Relaxed structures from a DFT study of the (301)[010] symmetric tilt grain boundary in θ-CuAl2

They can include metastable forms and reference structures, such as a clean host or a free molecule. Learned potentials proposed many of the starting structures, and made any amorphous part.

One form of the boundary (56 Al and 28 Cu atoms), relaxed in r2SCAN:
84
Lattice="6.0014 0 0 -3.0007 7.7999 0 0 0 25.7806" pbc="T T T"
Al 2.81 6.757 0.058
Cu 0.749 5.287 0.457
Al 2.791 3.806 0.878
Al 1.696 1.141 0.99
Cu 0.772 7.517 1.346
Al -0.249 3.352 1.832
Al -1.266 6.06 1.838
Cu 3.732 1.923 2.313
Al 1.857 5.723 2.748
Al 5.809 0.498 2.862
Cu 3.674 4.159 3.195
Al 1.674 2.598 3.696
Al -0.038 7.787 3.726
Al -0.158 4.699 4.2
Cu -1.945 6.368 4.31
Al 4.453 2.323 4.713
Cu 1.926 7.093 5.067
Al 2.469 4.64 5.447
Al 0.968 0.74 5.612
Cu 0.425 3.193 5.992
Al -0.049 6.223 6.346
Cu 2.556 2.468 6.749
Al 4.343 0.799 6.859
Al 4.463 3.887 7.333
Al 3.175 6.498 7.363
Cu 2.174 0.259 7.864
Al 1.308 4.398 8.197
Al 0.357 1.823 8.311
Cu -0.769 5.823 8.746
Al 3.235 2.16 9.221
Al 1.252 7.252 9.226
Cu -0.728 3.617 9.713
Al 3.196 5.041 10.069
Al -1.71 7.706 10.181
Cu 5.25 1.387 10.601
Al 1.31 2.857 11.001
Al 0.2 5.479 11.111
Cu 2.253 6.955 11.502
Al 3.207 0.639 11.921
Al 4.294 3.26 12.028
Cu 2.248 4.745 12.447
Al -1.7 6.22 12.839
Al 0.19 1.043 12.948
Cu 2.252 2.513 13.348
Al 0.21 3.994 13.768
Al 1.305 6.659 13.881
Cu 2.228 0.283 14.237
Al 4.267 1.74 14.729
Al 3.249 4.448 14.723
Cu -0.732 5.877 15.203
Al 1.143 2.077 15.639
Al -2.808 7.302 15.752
Cu -0.673 3.641 16.085
Al 3.039 0.013 16.616
Al 1.326 5.202 16.586
Al 3.159 3.101 17.09
Cu 4.946 1.432 17.2
Al -1.452 5.477 17.603
Cu 1.075 0.707 17.957
Al 0.532 3.16 18.338
Al 2.032 7.06 18.502
Cu 2.575 4.607 18.883
Al 3.049 1.577 19.236
Cu 0.445 5.332 19.64
Al -1.342 7.001 19.749
Al -1.462 3.913 20.224
Al -0.174 1.302 20.253
Cu 0.827 7.541 20.754
Al 1.693 3.402 21.088
Al 2.644 5.977 21.201
Cu 3.769 1.977 21.637
Al 1.749 0.548 22.117
Al -0.234 5.64 22.111
Cu 3.729 4.183 22.603
Al -0.195 2.759 22.959
Al 4.711 0.094 23.071
Cu -2.249 6.413 23.492
Al 1.691 4.943 23.891
Al 2.801 2.32 24.001
Cu 0.748 0.845 24.392
Al -0.207 7.16 24.812
Al -1.294 4.539 24.918
Cu 0.753 3.055 25.338
Al 4.701 1.58 25.729

One form of the boundary (108 Al and 54 Cu atoms), relaxed in r2SCAN:
162
Lattice="9.0021 7.7999 0 -3.0007 7.7999 0 0 0 24.9053" pbc="T T T"
Al 4.979 7.621 0.001
Cu 1.06 6.16 0.34
Cu 7.036 6.148 0.383
Al 0.066 2.084 0.839
Al -0.975 4.694 0.807
Al 5.014 4.667 0.842
Al 3.118 9.828 0.908
Cu 1.087 8.368 1.262
Cu 7.038 8.386 1.25
Al 2.041 4.28 1.746
Al 6.069 14.652 1.688
Al 3.088 6.865 1.757
Al 4.975 12.058 1.8
Cu 1.058 10.58 2.23
Cu 7.009 10.611 2.178
Al -0.977 9.09 2.488
Al 0.062 6.486 2.67
Al 6.038 6.498 2.69
Al 5.02 9.113 2.688
Cu 4.034 4.982 3.205
Cu 7.008 12.788 3.175
Al 0.063 3.634 3.46
Al 8.059 8.739 3.487
Al 2.087 8.722 3.609
Al 3.101 11.333 3.593
Cu -1.972 7.214 4.023
Cu 4.052 7.205 4.172
Al 1.961 5.798 4.403
Al 4.971 13.603 4.405
Cu 1.019 1.754 4.642
Al 3.247 2.98 4.665
Al 6.265 10.823 4.672
Cu 4.137 9.479 5.065
Al 0.086 7.97 5.228
Al 6.224 7.976 5.196
Al -1.093 5.27 5.539
Al 4.899 5.212 5.551
Cu 1.203 3.934 5.733
Cu 4.222 11.749 5.803
Al 2.721 7.782 6.222
Al 8.887 7.82 6.181
Al 2.272 10.455 6.538
Al -0.688 2.657 6.558
Cu 1.823 1.793 6.811
Al 1.08 5.895 7.118
Al 4.094 13.775 7.059
Cu 4.933 7.275 7.172
Cu -1.042 7.187 7.353
Al 5.932 11.403 7.58
Al 2.956 3.762 7.652
Al 6.801 8.691 7.883
Al 0.809 8.699 7.954
Cu -0.998 4.902 8.121
Cu 5.041 4.957 8.082
Al 3.98 9.13 8.603
Al 3.079 6.502 8.736
Al 6.023 14.233 8.753
Al 0.973 1.217 8.972
Cu 7.941 10.522 9.135
Cu 1.975 10.559 9.116
Al 4.031 11.977 9.515
Al 1.007 4.177 9.585
Al 5.914 6.765 9.641
Al -0.089 6.762 9.712
Cu 1.957 8.331 10.118
Cu 7.9 8.299 10.119
Al 4.002 4.609 10.51
Al 5.875 9.764 10.451
Al 6.988 12.368 10.538
Al -0.028 9.809 10.555
Cu 1.97 6.096 11.007
Cu 4.948 13.866 11.003
Al -2.026 7.557 11.412
Al 4.007 7.57 11.367
Al -0.087 2.4 11.508
Al 2.892 10.226 11.497
Cu 1.974 3.878 11.921
Cu 4.948 11.643 11.869
Al -0.081 5.315 12.293
Al 5.89 5.32 12.306
Al 6.992 7.975 12.434
Al 1.023 7.979 12.454
Cu 4.942 9.44 12.792
Cu -1.035 9.452 12.835
Al 0.988 10.933 13.295
Al 6.976 10.906 13.259
Al 5.936 13.516 13.291
Al 2.884 5.772 13.361
Cu -1.037 7.214 13.703
Cu 4.915 7.232 13.714
Al -0.068 0.948 14.141
Al 2.913 8.735 14.21
Al 3.96 11.32 14.198
Al 1.027 3.542 14.252
Cu -1.008 4.989 14.63
Cu 4.944 5.02 14.683
Al 6.978 6.51 14.941
Al 0.982 6.487 15.141
Al -0.037 9.102 15.143
Al 5.939 9.114 15.123
Cu -1.006 2.812 15.628
Cu 1.968 10.618 15.658
Al -2.058 6.861 15.939
Al 5.939 11.966 15.913
Al 2.901 4.267 16.046
Al 3.914 6.878 16.061
Cu 7.973 8.386 16.475
Cu 1.95 8.395 16.625
Al 1.031 1.997 16.857
Al 4.04 9.802 16.856
Al -0.264 4.777 17.125
Al 2.754 12.62 17.118
Cu 4.982 13.846 17.094
Cu 1.864 6.12 17.518
Al -0.223 7.624 17.648
Al 5.915 7.63 17.681
Al 7.095 10.33 17.992
Al 1.102 10.387 18.004
Cu 4.798 11.666 18.186
Cu 1.78 3.851 18.255
Al -2.886 7.78 18.634
Al 3.281 7.818 18.674
Al 3.73 5.144 18.99
Al 6.689 12.943 19.011
Cu 4.179 13.807 19.263
Al 1.907 1.825 19.512
Cu 1.069 8.325 19.624
Al 4.921 9.705 19.571
Cu 7.044 8.413 19.805
Al 0.07 4.196 20.033
Al 3.046 11.838 20.105
Al -0.8 6.909 20.335
Al 5.192 6.901 20.407
Cu 0.961 10.643 20.534
Cu 7 10.698 20.573
Al 2.021 6.47 21.056
Al -0.022 1.367 21.205
Al 2.922 9.098 21.189
Al 5.028 14.383 21.425
Cu 4.026 5.041 21.569
Cu -1.94 5.077 21.587
Al 1.97 3.623 21.967
Al 4.995 11.423 22.037
Al 0.087 8.835 22.093
Al 6.091 8.837 22.165
Cu -1.899 7.301 22.572
Cu 4.044 7.268 22.57
Al 0.127 5.836 22.903
Al -0.986 3.232 22.99
Al 6.029 5.79 23.008
Al 2 10.99 22.962
Cu 1.054 1.734 23.455
Cu 4.032 9.504 23.46
Al 1.995 8.03 23.82
Al 3.109 5.374 23.949
Al 8.027 8.043 23.865
Al 6.089 13.199 23.961
Cu 1.053 3.957 24.321
Cu 4.027 11.722 24.373
Al 6.083 10.285 24.746
Al 0.111 10.28 24.758
Al -0.99 7.625 24.886

One form of the boundary (108 Al and 54 Cu atoms), relaxed in r2SCAN:
162
Lattice="9.0021 -7.7999 0 3.0007 7.7999 0 0 0 25.0269" pbc="T T T"
Al 2.87 6.737 0.037
Al 5.882 -1.089 0.077
Cu 3.828 -2.606 0.532
Cu 9.82 -2.555 0.474
Al 2.866 3.756 0.795
Al 5.873 -4.022 0.933
Al 1.78 1.102 0.914
Al 7.856 1.169 0.978
Cu 3.826 -0.369 1.31
Cu 9.847 -0.293 1.377
Al 8.897 -4.47 1.802
Al 4.783 5.952 1.777
Al 7.806 -1.842 1.854
Al 5.923 3.231 1.905
Cu 3.803 1.882 2.165
Cu 6.871 -5.773 2.365
Al 5.915 0.435 2.632
Al 8.899 -7.34 2.741
Al 10.929 -2.167 2.679
Al 4.978 -2.213 2.819
Cu 3.787 4.089 3.117
Al 2.835 0.005 3.528
Al 8.919 0.074 3.64
Al 1.749 2.568 3.595
Al 7.965 2.728 3.755
Al 7.418 -3.84 4.018
Cu 7 -1.407 4.174
Cu 4.129 6.236 4.25
Al 4.401 2.154 4.541
Al 5.869 4.31 4.501
Cu 10.919 -0.758 4.805
Cu 4.888 -0.449 4.789
Cu 5.197 -2.959 5.31
Al 6.86 0.877 5.346
Al 2.326 4.639 5.251
Al 0.897 0.714 5.382
Cu 9.175 -4.621 5.651
Al 8.879 -1.771 5.805
Al 2.995 -1.427 6.057
Al 10.219 1.166 6.125
Cu 8.186 2.603 6.428
Cu 2.395 2.498 6.463
Al 4.296 0.892 6.742
Al 7.17 -3.819 6.908
Al 4.472 3.851 6.914
Al 6.122 -1.228 6.967
Al 3.155 6.497 7.062
Cu 8.188 0.334 7.44
Cu 2.101 0.302 7.589
Al 4.247 -3.316 7.806
Al 9.195 -6.013 7.939
Al 10.196 -3.413 7.859
Al 6.356 1.883 8.048
Cu 8.167 -1.918 8.262
Cu 5.173 5.831 8.406
Al 10.2 -0.427 8.734
Al 4.188 -0.562 8.919
Al 9.121 2.227 8.859
Al 3.106 2.205 8.951
Cu 8.158 -4.138 9.259
Cu 5.18 3.649 9.34
Al 6.121 -2.69 9.681
Al 3.105 5.083 9.662
Al 7.225 -0.07 9.784
Al 1.218 -0.056 9.859
Cu 8.15 -6.358 10.219
Cu 5.187 1.425 10.257
Al 9.13 -2.257 10.623
Al 1.159 2.91 10.654
Al 7.214 2.904 10.694
Al 3.106 -2.288 10.781
Cu 11.163 -0.799 11.075
Cu 5.18 -0.801 11.152
Al 9.124 0.709 11.521
Al 7.201 -4.472 11.613
Al 3.145 0.679 11.577
Al 4.214 3.306 11.672
Cu 2.166 4.788 12.007
Cu 5.176 -3.008 12.062
Al 7.243 -1.536 12.392
Al 4.207 6.241 12.491
Al 9.133 -6.737 12.551
Al 6.121 1.089 12.59
Cu 2.183 2.555 12.988
Cu 8.175 2.606 13.045
Al 9.137 -3.756 13.309
Al 10.222 -1.102 13.428
Al 6.13 4.022 13.447
Al 4.147 -1.169 13.492
Cu 8.177 0.369 13.823
Cu 2.155 0.293 13.89
Al 7.22 -5.952 14.29
Al 3.106 4.47 14.316
Al 6.08 -3.231 14.418
Al 4.197 1.842 14.368
Cu 8.2 -1.882 14.679
Cu 5.132 5.773 14.879
Al 6.088 -0.435 15.146
Al 1.074 2.167 15.193
Al 7.025 2.213 15.332
Al 3.104 7.34 15.255
Cu 8.216 -4.089 15.631
Al 9.168 -0.005 16.042
Al 10.254 -2.568 16.109
Al 3.084 -0.074 16.154
Al 4.038 -2.728 16.268
Al 4.585 3.84 16.531
Cu 5.003 1.407 16.687
Cu 7.874 -6.236 16.764
Al 6.133 -4.31 17.014
Al 7.602 -2.154 17.055
Cu 7.115 0.449 17.302
Cu 1.084 0.758 17.318
Al 9.676 -4.639 17.764
Cu 6.806 2.959 17.823
Al 5.143 -0.877 17.86
Al 11.106 -0.714 17.895
Cu 2.827 4.621 18.165
Al 3.123 1.771 18.318
Al 1.784 -1.166 18.639
Al 9.008 1.427 18.571
Cu 3.817 -2.603 18.941
Cu 9.608 -2.498 18.976
Al 7.707 -0.892 19.255
Al 7.531 -3.851 19.428
Al 4.833 3.819 19.422
Al 5.881 1.228 19.48
Al 8.848 -6.497 19.576
Cu 3.815 -0.334 19.953
Cu 9.901 -0.302 20.102
Al 7.755 3.316 20.319
Al 1.807 3.413 20.372
Al 2.808 6.013 20.452
Al 5.646 -1.883 20.561
Cu 3.835 1.918 20.775
Cu 6.83 -5.831 20.92
Al 1.803 0.427 21.247
Al 2.882 -2.227 21.372
Al 7.815 0.562 21.432
Al 8.896 -2.205 21.465
Cu 3.845 4.138 21.772
Cu 6.823 -3.649 21.854
Al 8.898 -5.083 22.175
Al 5.882 2.69 22.194
Al 4.777 0.07 22.298
Al 10.785 0.056 22.372
Cu 3.853 6.358 22.733
Cu 6.816 -1.425 22.771
Al 2.873 2.257 23.136
Al 4.789 -2.904 23.207
Al 10.844 -2.91 23.167
Al 8.897 2.288 23.295
Cu 0.84 0.799 23.589
Cu 6.823 0.801 23.665
Al 2.878 -0.709 24.034
Al 8.858 -0.679 24.091
Al 4.802 4.472 24.126
Al 7.789 -3.306 24.186
Cu 9.837 -4.788 24.521
Cu 6.827 3.008 24.575
Al 4.76 1.536 24.905
Al 7.796 -6.241 25.005

One form of the boundary (60 Al and 30 Cu atoms), relaxed in r2SCAN:
90
Lattice="6.0014 0 0 -3.0007 7.7999 0 0 0 27.8048" pbc="T T T"
Cu 5.665 0.074 0.097
Al 0.619 6.406 0.512
Al 1.686 3.775 0.574
Cu -0.33 2.283 1.049
Al 1.715 0.807 1.424
Al 3.604 5.98 1.522
Cu -0.351 4.509 1.907
Al 3.585 3.018 2.316
Al 4.729 0.384 2.437
Cu -0.325 6.725 2.845
Al 1.682 5.224 3.279
Al 0.573 2.59 3.445
Cu 2.697 1.156 3.733
Al -1.39 4.807 4.146
Al -2.356 7.497 4.218
Cu 2.639 3.352 4.679
Al 0.931 7.285 5.07
Al 4.75 2.18 5.515
Cu 2.666 5.624 5.615
Cu 0.488 4.156 5.715
Al 1.957 1.248 6.09
Al -1.123 6.135 6.468
Cu 0.007 0.024 7.007
Al 2.58 3.583 7.132
Al 1.21 6.068 7.529
Al 4.054 1.236 7.964
Al -0.553 3.811 8.004
Cu 3.425 5.523 8.412
Al 1.312 1.741 8.778
Al -0.738 6.985 9.052
Cu 3.401 3.257 9.42
Al 2.399 7.378 9.813
Al 1.364 4.681 9.855
Cu 3.333 1.018 10.33
Al -0.566 2.446 10.667
Al -1.681 5.105 10.83
Cu 0.37 6.579 11.257
Al 1.295 0.238 11.643
Al 2.414 2.88 11.748
Cu 0.363 4.345 12.143
Al 2.407 5.834 12.569
Al 4.297 0.668 12.66
Cu 0.348 2.129 13.049
Al 4.32 3.617 13.499
Al -0.624 6.241 13.569
Cu -2.665 7.725 13.999
Al 2.382 1.394 14.415
Al 1.315 4.025 14.476
Cu 3.331 5.517 14.951
Al 1.285 6.993 15.326
Al -0.603 1.82 15.424
Cu 3.352 3.291 15.81
Al -0.584 4.782 16.218
Al -1.728 7.416 16.34
Cu 3.326 1.075 16.747
Al 1.319 2.576 17.182
Al 2.428 5.21 17.348
Cu 0.303 6.644 17.635
Al 4.391 2.993 18.048
Al 5.356 0.303 18.121
Cu 0.362 4.448 18.582
Al 2.07 0.515 18.973
Al -1.75 5.62 19.417
Cu 0.335 2.176 19.518
Cu 2.513 3.644 19.617
Al 1.043 6.552 19.993
Al 4.124 1.664 20.37
Cu 2.994 7.776 20.91
Al 0.421 4.217 21.034
Al 1.791 1.732 21.432
Al 3.554 3.988 21.906
Al -1.053 6.564 21.867
Cu -0.425 2.276 22.314
Al 1.689 6.059 22.681
Al 3.739 0.815 22.954
Cu -0.4 4.543 23.322
Al 0.601 0.421 23.716
Al 1.636 3.119 23.757
Cu -0.333 6.782 24.232
Al 3.567 5.354 24.569
Al 4.682 2.695 24.732
Cu 2.631 1.221 25.16
Al 1.706 7.562 25.545
Al 0.587 4.92 25.651
Cu 2.637 3.455 26.045
Al 0.593 1.966 26.471
Al -1.296 7.132 26.562
Cu 2.653 5.671 26.951
Al -1.32 4.183 27.402
Al 3.625 1.559 27.471

One form of the boundary (52 Al and 26 Cu atoms), relaxed in r2SCAN:
78
Lattice="6.0014 0 0 -3.0007 7.7999 0 0 0 23.8449" pbc="T T T"
Al 3.571 3.425 0.407
Al 2.492 0.812 0.459
Cu 1.544 7.152 0.906
Al -0.504 5.65 1.305
Al 0.57 3.038 1.387
Cu 4.528 1.576 1.846
Al 0.582 0.099 2.221
Al 2.537 5.242 2.264
Cu -1.447 3.788 2.765
Al 0.432 7.561 3.122
Al 2.47 2.407 3.182
Cu -1.457 5.972 3.686
Al 0.63 4.591 4.015
Al -0.479 1.95 4.155
Cu 1.438 0.47 4.555
Al 2.521 6.688 4.751
Al 3.721 4.055 5.347
Cu 0.219 6.682 5.435
Cu 1.529 2.828 5.465
Al 3.386 1.286 5.782
Al -0.341 2.197 6.873
Al 0.643 4.719 6.854
Al -1.721 6.452 6.885
Al 1.761 7.286 7.27
Al 2.376 2.739 7.829
Cu -1.508 4.171 8.01
Cu 2.714 0.272 8.181
Al 2.468 5.321 8.789
Al 0.519 0.469 8.968
Cu 4.448 1.848 9.032
Al 0.405 3.348 9.56
Al -0.614 5.931 9.588
Cu 1.461 7.334 9.954
Al 2.565 1.076 10.589
Al 3.546 3.652 10.584
Cu 1.444 5.13 11.022
Al -2.509 6.564 11.404
Al 5.419 1.423 11.459
Cu 1.455 2.882 11.877
Al -0.57 4.375 12.329
Al 0.508 6.988 12.382
Cu 1.456 0.648 12.829
Al 3.505 2.149 13.227
Al 2.431 4.762 13.309
Cu -1.527 6.223 13.769
Al 2.419 7.701 14.144
Al 0.464 2.558 14.186
Cu 4.448 4.012 14.687
Al 2.569 0.239 15.044
Al 0.531 5.393 15.104
Cu 4.458 1.827 15.609
Al 2.37 3.209 15.938
Al 3.48 5.85 16.077
Cu 1.563 7.33 16.477
Al 0.48 1.111 16.674
Al -0.721 3.745 17.27
Cu 2.782 1.118 17.357
Cu 1.472 4.972 17.387
Al -0.385 6.514 17.705
Al 4.721 1.348 18.807
Al 2.358 3.081 18.777
Al 3.341 5.603 18.795
Al 1.239 0.514 19.193
Al 0.625 5.061 19.752
Cu 4.509 3.629 19.933
Cu 0.287 7.528 20.104
Al 0.533 2.479 20.712
Al 2.482 7.331 20.89
Cu -1.448 5.952 20.955
Al 3.615 1.869 21.511
Al 2.596 4.452 21.483
Cu 1.539 0.466 21.876
Al -0.545 4.148 22.506
Al 0.435 6.724 22.512
Cu 1.557 2.67 22.944
Al 5.509 1.236 23.326
Al -2.418 6.376 23.382
Cu 1.546 4.918 23.799

The cleaved cell (56 Al and 28 Cu atoms), relaxed in r2SCAN:
84
Lattice="6.0014 0 0 -3.0007 7.7999 0 0 0 38.7806" pbc="T T F"
Al 0.757 6.387 7.006
Al 4.297 1.163 7.109
Cu 2.286 2.533 7.36
Al 4.134 3.958 7.775
Al 3.233 6.69 7.862
Cu 2.274 0.262 8.189
Al 0.332 1.736 8.643
Al 1.323 4.339 8.668
Cu -0.732 5.775 8.968
Al 1.249 7.296 9.597
Al 3.195 2.103 9.719
Cu -0.739 3.574 10.006
Al 3.234 5.036 10.442
Al -1.702 7.653 10.506
Cu 5.293 1.364 10.97
Al 1.278 2.855 11.38
Al 0.236 5.446 11.396
Cu 2.263 6.935 11.858
Al 3.223 0.617 12.244
Al 4.299 3.242 12.346
Cu 2.268 4.733 12.798
Al -1.662 6.206 13.125
Al 0.203 1.025 13.292
Cu 2.265 2.505 13.69
Al 0.223 3.988 14.082
Al 1.334 6.648 14.226
Cu 2.249 0.273 14.549
Al 3.263 4.446 15.046
Al 4.277 1.738 15.055
Cu -0.719 5.875 15.511
Al 1.145 2.074 15.953
Al -2.794 7.309 16.077
Cu -0.671 3.642 16.388
Al 3.055 0.011 16.931
Al 1.335 5.216 16.902
Al 3.155 3.114 17.399
Cu 4.949 1.454 17.517
Al -1.439 5.481 17.911
Cu 1.091 0.738 18.255
Al 0.549 3.179 18.638
Al 2.059 7.085 18.803
Cu 2.588 4.63 19.188
Al 3.084 1.576 19.525
Cu 0.45 5.36 19.905
Al -1.334 7.026 20.044
Al -1.441 3.924 20.506
Al -0.145 1.317 20.563
Cu 0.842 7.547 21.042
Al 1.715 3.422 21.366
Al 2.661 5.99 21.49
Cu 3.79 1.984 21.914
Al 1.777 0.537 22.409
Al -0.22 5.651 22.392
Cu 3.75 4.188 22.88
Al -0.171 2.756 23.216
Al 4.723 0.095 23.355
Cu -2.246 6.405 23.785
Al 1.697 4.937 24.155
Al 2.815 2.318 24.274
Cu 0.762 0.837 24.659
Al -0.194 7.15 25.081
Al -1.302 4.523 25.215
Cu 0.748 3.049 25.566
Al 4.719 1.556 26.002
Al 2.786 6.74 26.108
Cu 0.745 5.261 26.504
Al 2.779 3.782 26.944
Al 1.71 1.168 27.011
Cu 0.737 7.478 27.403
Al -1.309 5.975 27.847
Al -0.219 3.364 27.912
Cu 3.766 1.907 28.321
Al 5.827 0.425 28.736
Al 1.782 5.594 28.76
Cu 3.769 4.091 29.357
Al 1.717 2.601 29.634
Al 2.691 0.033 29.682
Cu -2.191 6.363 30.234
Al -0.214 5.003 30.594
Al 4.568 2.054 30.695
Cu 1.639 7.13 30.878
Al 2.327 4.723 31.382
Al 0.717 0.649 31.485
Cu 0.612 3.026 31.775

The cleaved cell (56 Al and 28 Cu atoms), relaxed in r2SCAN:
84
Lattice="6.0014 0 0 -3.0007 7.7999 0 0 0 38.7806" pbc="T T F"
Al 0.789 6.55 6.962
Al 4.273 1.395 7.187
Al 3.9 4.024 7.762
Al 3.267 6.796 7.791
Cu 2.313 0.336 8.17
Al 0.464 1.808 8.635
Al 1.295 4.397 8.599
Cu -0.736 5.809 8.895
Al 1.265 7.321 9.552
Al 3.141 2.158 9.659
Cu -0.756 3.6 9.922
Al 3.226 5.079 10.364
Al -1.702 7.673 10.463
Cu 5.27 1.391 10.902
Al 1.239 2.876 11.344
Al 0.225 5.474 11.33
Cu 2.255 6.967 11.814
Al 3.216 0.65 12.192
Al 4.286 3.272 12.279
Cu 2.261 4.756 12.726
Al -1.669 6.233 13.063
Al 0.189 1.046 13.24
Cu 2.248 2.538 13.635
Al 0.204 4.018 14.022
Al 1.314 6.672 14.159
Cu 2.237 0.304 14.49
Al 4.262 1.774 14.998
Al 3.251 4.479 14.986
Cu -0.73 5.905 15.452
Al 1.133 2.108 15.895
Al -2.809 7.343 16.012
Cu -0.686 3.673 16.332
Al 1.324 5.246 16.84
Al 3.04 0.043 16.867
Al 3.142 3.149 17.349
Cu 4.931 1.488 17.463
Al -1.453 5.516 17.85
Cu 1.071 0.757 18.19
Al 0.539 3.204 18.581
Al 2.035 7.117 18.74
Cu 2.57 4.673 19.13
Al 3.06 1.596 19.467
Cu 0.426 5.385 19.85
Al -1.361 7.051 19.991
Al -1.463 3.942 20.442
Al -0.164 1.345 20.498
Cu 0.822 7.571 20.984
Al 1.698 3.439 21.308
Al 2.632 6.004 21.437
Cu 3.775 2.003 21.862
Al 1.752 0.569 22.345
Al -0.233 5.668 22.328
Cu 3.741 4.205 22.82
Al -0.182 2.766 23.162
Al 4.709 0.113 23.303
Cu -2.252 6.427 23.71
Al 1.692 4.949 24.089
Al 2.81 2.335 24.223
Cu 0.758 0.842 24.614
Al -0.2 7.163 25.039
Al -1.293 4.548 25.138
Cu 0.74 3.054 25.506
Al 4.709 1.55 25.942
Al 2.794 6.741 26.048
Cu 0.761 5.271 26.432
Al 2.785 3.754 26.844
Al 1.688 1.141 26.984
Cu 0.751 7.464 27.385
Al -0.231 3.397 27.817
Al -1.301 6.008 27.782
Cu 3.777 1.871 28.264
Al 1.756 5.525 28.722
Al 5.806 0.356 28.764
Cu 3.772 4.099 29.154
Al 1.652 2.544 29.484
Al -0.269 7.758 29.712
Cu -2.194 6.255 30.195
Al 4.773 2.244 30.548
Al -0.164 4.859 30.579
Cu 1.585 6.784 30.969
Al 2.582 4.41 31.377
Al 0.572 0.484 31.503
Cu 2.739 1.62 31.622
Cu 0.73 2.917 31.818
